Relaxed structures: F-43m AlAs(110) on Pm-3m BaSnO3(110)

3 cells of AlAs(110) on 3 of BaSnO3(110), with [1-1-2] along [1-11]; the film is strained by +2.9% and +2.9% in the plane and −1.4% along its normal. The learned potential PET-MAD placed the film on the substrate, for up to three pairs of terminations. DFT then relaxed up to 6 Å on each side of the interface, with the rest of the substrate held and the rest of the film rigid, and the same atoms of each slab alone.

The interface (27 Al, 27 As, 21 Ba, 63 O and 21 Sn atoms), relaxed in r2SCAN+rVV10:
159
Lattice="4.1233 5.8312 0 -8.2465 5.8312 0 0 0 50.4" pbc="T T F"
O -6.184 4.471 6.516
O -2.061 4.47 6.516
O 2.063 4.471 6.516
Ba -4.122 5.684 7.524
Ba 0.001 5.684 7.524
Ba -4.122 11.515 7.524
O 0.001 2.621 7.668
O -4.122 8.452 7.668
O 0.001 8.452 7.668
Sn -2.06 2.974 7.765
Sn 2.063 2.974 7.765
Sn -2.06 8.805 7.765
O -6.185 7.136 8.963
O -2.061 7.136 8.963
O 2.062 7.136 8.963
O -2.065 4.23 9.336
O 2.058 4.23 9.336
O -2.065 10.061 9.336
O -0.001 0.017 10.595
Ba -0.002 2.889 10.646
Sn -6.185 5.826 10.599
O -4.124 5.848 10.595
Sn -2.062 5.826 10.599
O -0.001 5.848 10.595
Sn 2.061 5.826 10.599
Ba -4.126 8.72 10.646
Ba -0.003 8.72 10.646
O -2.062 1.458 12.068
O -6.185 4.373 12.068
O -2.062 4.373 12.068
O 2.062 4.373 12.068
O -6.185 7.289 12.068
O -2.062 7.289 12.068
Ba 0 0 13.526
O -4.123 2.916 13.526
Sn -2.062 2.916 13.526
O 0 2.916 13.526
Sn 2.062 2.916 13.526
Ba -4.123 5.831 13.526
Ba 0 5.831 13.526
O -4.123 8.747 13.526
Sn -2.062 8.747 13.526
O -2.062 1.458 14.983
O -6.185 4.373 14.983
O -2.062 4.373 14.983
O 2.062 4.373 14.983
O -6.185 7.289 14.983
O -2.062 7.289 14.983
O 0 0 16.441
Ba -4.123 2.916 16.441
Ba 0 2.916 16.441
Sn -6.185 5.831 16.441
O -4.123 5.831 16.441
Sn -2.062 5.831 16.441
O 0 5.831 16.441
Sn 2.062 5.831 16.441
Ba -4.123 8.747 16.441
O -2.062 1.458 17.899
O -6.185 4.373 17.899
O -2.062 4.373 17.899
O 2.062 4.373 17.899
O -6.185 7.289 17.899
O -2.062 7.289 17.899
Ba 0 0 19.357
O -4.123 2.916 19.357
Sn -2.062 2.916 19.357
O 0 2.916 19.357
Sn 2.062 2.916 19.357
Ba -4.123 5.831 19.357
Ba 0 5.831 19.357
O -4.123 8.747 19.357
Sn -2.062 8.747 19.357
O -2.062 1.458 20.815
O -6.185 4.373 20.815
O -2.062 4.373 20.815
O 2.062 4.373 20.815
O -6.185 7.289 20.815
O -2.062 7.289 20.815
Ba -0.021 2.919 22.231
O -8.24 5.83 22.247
Ba -4.125 8.728 22.245
Ba -4.096 2.916 22.268
Sn -6.177 5.812 22.274
O -4.119 5.833 22.28
Sn -2.056 5.84 22.296
O -0.003 5.83 22.291
Sn 2.058 5.83 22.268
O -2.068 4.371 23.675
O 2.026 7.267 23.706
O -2.178 10.116 23.739
O 2.175 4.397 23.797
O -6.119 7.225 23.756
O -2.105 7.281 23.893
O -0.055 2.907 24.858
O -4.051 2.902 24.982
Ba 4.122 5.83 25.014
Sn -2.034 2.911 25.196
Ba 0.051 5.837 25.183
Ba -4.038 5.88 25.166
Sn 1.933 2.885 25.293
Sn -1.865 8.846 25.343
O -3.694 8.512 26.171
O -2.228 4.512 26.42
O -6.092 4.939 26.428
O -1.819 1.339 26.54
As -1.347 7.362 27.907
Al -0.83 1.417 27.99
As 0.292 3.59 28.006
As -7.019 5.249 28.025
Al -3.427 8.655 27.961
Al -1.767 4.881 28.059
As -3.385 4.388 29.862
Al -5.428 5.805 29.901
Al 0.079 7.818 29.861
As -4.818 8.203 29.912
Al 1.496 3.934 30.002
As 2.128 6.366 29.951
Al -0.59 1.025 31.896
As 0.047 3.434 31.917
Al -1.994 4.886 31.862
As -6.844 5.328 31.861
As -1.306 7.296 31.851
Al -3.348 8.724 31.851
Al 1.458 3.904 33.844
As -3.381 4.38 33.843
Al -5.414 5.847 33.844
As 2.116 6.324 33.843
Al 0.083 7.791 33.844
As -4.756 8.268 33.843
Al -0.604 0.988 35.818
As 0.055 3.408 35.817
Al -1.978 4.875 35.818
As -6.817 5.352 35.817
As -1.319 7.296 35.817
Al -3.353 8.763 35.818
Al 1.458 3.904 37.793
As -3.381 4.38 37.792
Al -5.414 5.847 37.793
As 2.116 6.324 37.792
Al 0.083 7.791 37.793
As -4.756 8.268 37.792
Al -0.593 0.992 39.751
As 0.077 3.416 39.777
Al -1.968 4.88 39.751
As -6.795 5.36 39.777
As -1.297 7.304 39.777
Al -3.342 8.767 39.751
As -3.395 4.381 41.732
As 2.102 6.325 41.732
As -4.77 8.268 41.732
Al 1.445 3.906 41.816
Al -5.427 5.849 41.816
Al 0.07 7.793 41.816
Al -0.206 1.129 43.226
Al -1.581 5.017 43.226
Al -2.955 8.904 43.226
As 0.183 3.457 43.877
As -6.689 5.401 43.877
As -1.191 7.345 43.877

The strained slab of F-43m AlAs(110) alone (27 Al and 27 As atoms), relaxed in r2SCAN+rVV10:
54
Lattice="4.1233 5.8312 0 -8.2465 5.8312 0 0 0 30.24" pbc="T T F"
As 0.216 3.409 7.064
As -6.656 5.352 7.062
As -1.158 7.297 7.062
Al -0.176 1.084 7.714
Al -1.551 4.973 7.713
Al -2.925 8.86 7.713
Al 1.481 3.854 9.121
Al -5.392 5.798 9.12
Al 0.106 7.742 9.121
As -3.364 4.33 9.202
As 2.134 6.272 9.202
As -4.738 8.216 9.202
Al -0.564 0.951 11.186
As 0.107 3.375 11.159
Al -1.939 4.837 11.185
As -6.765 5.318 11.159
As -1.268 7.261 11.16
Al -3.313 8.724 11.185
Al 1.486 3.865 13.145
As -3.353 4.341 13.144
Al -5.386 5.808 13.145
As 2.144 6.285 13.144
Al 0.111 7.752 13.145
As -4.728 8.229 13.144
Al -0.576 0.949 15.12
As 0.083 3.369 15.119
Al -1.95 4.837 15.12
As -6.789 5.313 15.119
As -1.292 7.257 15.119
Al -3.325 8.724 15.12
Al 1.486 3.865 17.095
As -3.353 4.341 17.094
Al -5.386 5.808 17.095
As 2.144 6.285 17.094
Al 0.111 7.752 17.095
As -4.728 8.229 17.094
Al -0.565 0.953 19.052
As 0.105 3.377 19.078
Al -1.94 4.841 19.052
As -6.767 5.321 19.078
As -1.269 7.265 19.078
Al -3.314 8.728 19.052
As -3.367 4.342 21.034
As 2.13 6.286 21.034
As -4.742 8.23 21.034
Al 1.473 3.867 21.118
Al -5.399 5.811 21.118
Al 0.098 7.754 21.118
Al -0.178 1.09 22.528
Al -1.553 4.978 22.528
Al -2.927 8.865 22.528
As 0.211 3.418 23.178
As -6.661 5.362 23.178
As -1.163 7.306 23.178
